Relaxed structures: Pnma TiSi(210) on F-43m BeS(110)

2 cells of TiSi(210) on 6 of BeS(110), with [1-20] along [001]; the film is strained by +3.4% and −0.1% in the plane and −0.6% along its normal. The learned potential PET-MAD placed the film on the substrate, for up to three pairs of terminations. DFT then relaxed up to 6 Å on each side of the interface, with the rest of the substrate held and the rest of the film rigid, and the same atoms of each slab alone.

The interface (66 Be, 66 S, 40 Si and 40 Ti atoms), relaxed in r2SCAN+rVV10:
212
Lattice="0 9.7294 0 -10.3196 0 0 0 0 43.2" pbc="T T F"
S -8.602 3.59 6.771
S -5.162 3.59 6.771
S -1.722 3.59 6.771
S -8.602 8.455 6.771
S -5.162 8.455 6.771
S -1.722 8.455 6.771
Be -6.882 4.526 7.262
Be -3.442 4.526 7.262
Be -0.002 4.526 7.262
Be -6.882 9.39 7.262
Be -3.442 9.39 7.262
Be -0.002 9.39 7.262
Be -8.598 2.434 8.521
Be -5.158 2.434 8.521
Be -1.718 2.434 8.521
Be -8.598 7.299 8.521
Be -5.158 7.299 8.521
Be -1.718 7.299 8.521
S -10.318 1.22 8.579
S -6.878 1.22 8.579
S -3.438 1.22 8.579
S -10.318 6.085 8.579
S -6.878 6.085 8.579
S -3.438 6.085 8.579
S -8.599 3.641 10.277
S -5.159 3.641 10.277
S -1.72 3.641 10.277
Be -6.879 4.861 10.307
Be -3.439 4.861 10.307
Be 0.001 4.861 10.307
S -8.599 8.506 10.277
S -5.159 8.506 10.277
S -1.72 8.506 10.277
Be -6.879 9.726 10.307
Be -3.439 9.726 10.307
Be 0.001 9.726 10.307
S -6.88 1.216 12.001
S -3.44 1.216 12.001
S 0 1.216 12.001
Be -8.6 2.432 12.001
Be -5.16 2.432 12.001
Be -1.72 2.432 12.001
S -6.88 6.081 12.001
S -3.44 6.081 12.001
S 0 6.081 12.001
Be -8.6 7.297 12.001
Be -5.16 7.297 12.001
Be -1.72 7.297 12.001
Be -6.88 0 13.72
Be -3.44 0 13.72
Be 0 0 13.72
S -8.6 3.649 13.72
S -5.16 3.649 13.72
S -1.72 3.649 13.72
Be -6.88 4.865 13.72
Be -3.44 4.865 13.72
Be 0 4.865 13.72
S -8.6 8.513 13.72
S -5.16 8.513 13.72
S -1.72 8.513 13.72
S -6.88 1.216 15.44
S -3.44 1.216 15.44
S 0 1.216 15.44
Be -8.6 2.432 15.44
Be -5.16 2.432 15.44
Be -1.72 2.432 15.44
S -6.88 6.081 15.44
S -3.44 6.081 15.44
S 0 6.081 15.44
Be -8.6 7.297 15.44
Be -5.16 7.297 15.44
Be -1.72 7.297 15.44
Be -6.88 0 17.16
Be -3.44 0 17.16
Be 0 0 17.16
S -8.6 3.649 17.16
S -5.16 3.649 17.16
S -1.72 3.649 17.16
Be -6.88 4.865 17.16
Be -3.44 4.865 17.16
Be 0 4.865 17.16
S -8.6 8.513 17.16
S -5.16 8.513 17.16
S -1.72 8.513 17.16
S -6.88 1.216 18.88
S -3.44 1.216 18.88
S 0 1.216 18.88
Be -8.6 2.432 18.88
Be -5.16 2.432 18.88
Be -1.72 2.432 18.88
S -6.88 6.081 18.88
S -3.44 6.081 18.88
S 0 6.081 18.88
Be -8.6 7.297 18.88
Be -5.16 7.297 18.88
Be -1.72 7.297 18.88
S -1.725 3.641 20.605
S -8.607 3.659 20.567
S -5.158 3.654 20.598
Be -6.874 4.862 20.59
Be -3.442 4.863 20.588
Be -0.011 4.862 20.607
S -8.595 8.506 20.605
S -5.162 8.518 20.599
S -1.714 8.523 20.567
Be -10.309 9.727 20.607
Be -6.877 9.727 20.588
Be -3.446 9.728 20.59
Be -8.612 2.417 22.249
Be -1.708 7.282 22.249
S -10.306 1.209 22.349
S -3.463 1.218 22.299
S -6.875 1.264 22.287
Be -1.732 2.38 22.304
Be -5.114 2.462 22.334
S -6.858 6.082 22.299
S -3.444 6.129 22.287
S -0.014 6.074 22.349
Be -8.588 7.245 22.304
Be -5.207 7.326 22.334
S -8.547 3.733 23.834
S -1.774 8.598 23.834
Be -7.015 0.032 23.898
Be -3.305 4.897 23.898
Be -3.502 0 24.001
S -1.676 3.546 24.026
Be -10.309 4.801 24.049
Be -6.819 4.865 24.001
S -8.645 8.413 24.024
Be -0.012 9.666 24.049
S -5.059 3.655 24.073
S -5.261 8.519 24.074
Si -3.16 1.332 25.916
Si -8.22 1.395 25.907
Si -7.165 6.197 25.916
Si -2.106 6.259 25.906
Ti -8.414 3.938 26.231
Ti -3.256 3.88 26.182
Ti -7.069 8.745 26.182
Ti -1.911 8.802 26.231
Ti -5.77 2.005 26.591
Ti -0.651 1.973 26.574
Ti -9.674 6.837 26.575
Ti -4.556 6.87 26.591
Si -0.57 4.571 26.661
Si -9.755 9.436 26.661
Si -5.752 4.559 26.775
Si -4.573 9.424 26.775
Si -7.149 3.543 28.421
Si -1.993 3.555 28.381
Si -8.333 8.419 28.381
Si -3.177 8.407 28.421
Ti -8.384 1.257 28.528
Ti -3.221 1.258 28.545
Ti -7.104 6.122 28.545
Ti -1.941 6.122 28.528
Ti -9.665 4.107 28.984
Ti -4.484 4.078 29.01
Ti -5.842 8.943 29.009
Ti -0.66 8.972 28.984
Si -5.713 1.788 29.146
Si -0.556 1.811 29.138
Si -9.769 6.676 29.139
Si -4.612 6.653 29.146
Si -7.189 0.851 30.789
Si -2.025 0.852 30.791
Si -8.3 5.717 30.792
Si -3.136 5.716 30.79
Ti -7.098 3.42 30.946
Ti -1.938 3.42 30.946
Ti -8.387 8.283 30.946
Ti -3.227 8.283 30.946
Ti -9.683 1.395 31.397
Ti -4.523 1.395 31.397
Ti -5.802 6.261 31.398
Ti -0.642 6.261 31.398
Si -9.761 3.97 31.555
Si -4.601 3.97 31.555
Si -5.723 8.834 31.555
Si -0.564 8.834 31.555
Si -8.262 3.06 33.172
Si -3.102 3.06 33.172
Si -7.222 7.925 33.17
Si -2.063 7.925 33.17
Ti -7.078 0.753 33.361
Ti -1.918 0.753 33.361
Ti -8.408 5.617 33.362
Ti -3.248 5.617 33.362
Ti -5.789 3.618 33.831
Ti -0.629 3.618 33.831
Ti -9.697 8.483 33.83
Ti -4.537 8.483 33.83
Si -9.704 1.321 33.934
Si -4.545 1.321 33.934
Si -5.782 6.186 33.933
Si -0.622 6.186 33.933
Ti -8.378 3.011 35.667
Ti -3.218 3.011 35.667
Ti -7.109 7.877 35.664
Ti -1.949 7.877 35.664
Si -8.351 0.428 35.819
Si -3.192 0.428 35.819
Si -7.133 5.292 35.819
Si -1.973 5.292 35.819
Ti -5.83 0.999 36.039
Ti -0.671 0.999 36.039
Ti -9.655 5.864 36.038
Ti -4.495 5.864 36.038
Si -5.692 3.516 36.482
Si -0.532 3.516 36.482
Si -9.796 8.381 36.481
Si -4.636 8.381 36.481

The strained slab of Pnma TiSi(210) alone (40 Si and 40 Ti atoms), relaxed in r2SCAN+rVV10:
80
Lattice="0 9.7294 0 -10.3196 0 0 0 0 24" pbc="T T F"
Si -8.263 1.44 6.71
Si -3.103 1.44 6.71
Si -7.223 6.305 6.71
Si -2.063 6.305 6.71
Ti -8.418 3.958 7.123
Ti -3.258 3.958 7.123
Ti -7.068 8.822 7.123
Ti -1.908 8.822 7.123
Si -5.77 4.519 7.336
Si -0.61 4.519 7.336
Si -9.716 9.384 7.336
Si -4.556 9.384 7.336
Ti -5.794 1.938 7.494
Ti -0.634 1.938 7.494
Ti -9.692 6.803 7.494
Ti -4.532 6.803 7.494
Si -7.115 3.597 9.221
Si -1.956 3.597 9.221
Si -8.371 8.461 9.221
Si -3.211 8.461 9.221
Ti -8.384 1.31 9.355
Ti -3.225 1.31 9.355
Ti -7.102 6.175 9.355
Ti -1.942 6.175 9.355
Ti -9.647 4.146 9.795
Ti -4.487 4.146 9.795
Ti -5.839 9.011 9.794
Ti -0.679 9.011 9.794
Si -5.703 1.847 10.001
Si -0.543 1.847 10.001
Si -9.783 6.712 10.001
Si -4.624 6.712 10.002
Si -7.194 0.911 11.617
Si -2.035 0.911 11.617
Si -8.291 5.776 11.617
Si -3.131 5.776 11.617
Ti -7.098 3.486 11.775
Ti -1.938 3.486 11.775
Ti -8.387 8.349 11.775
Ti -3.227 8.349 11.775
Ti -9.684 1.462 12.226
Ti -4.524 1.462 12.226
Ti -5.803 6.327 12.227
Ti -0.643 6.327 12.227
Si -9.761 4.036 12.384
Si -4.601 4.036 12.384
Si -5.724 8.9 12.383
Si -0.564 8.9 12.383
Si -8.263 3.126 14.001
Si -3.103 3.126 14.001
Si -7.223 7.991 13.999
Si -2.063 7.991 13.999
Ti -7.079 0.819 14.189
Ti -1.919 0.819 14.189
Ti -8.408 5.683 14.191
Ti -3.249 5.683 14.191
Ti -5.789 3.684 14.66
Ti -0.629 3.684 14.66
Ti -9.697 8.549 14.659
Ti -4.537 8.549 14.659
Si -9.705 1.387 14.763
Si -4.545 1.387 14.763
Si -5.782 6.252 14.761
Si -0.623 6.252 14.761
Ti -8.378 3.077 16.496
Ti -3.218 3.077 16.496
Ti -7.109 7.943 16.493
Ti -1.95 7.943 16.493
Si -8.352 0.494 16.648
Si -3.192 0.494 16.648
Si -7.133 5.358 16.647
Si -1.973 5.358 16.647
Ti -5.831 1.065 16.867
Ti -0.671 1.065 16.867
Ti -9.655 5.93 16.866
Ti -4.495 5.93 16.866
Si -5.692 3.583 17.31
Si -0.533 3.583 17.31
Si -9.796 8.447 17.31
Si -4.636 8.447 17.31
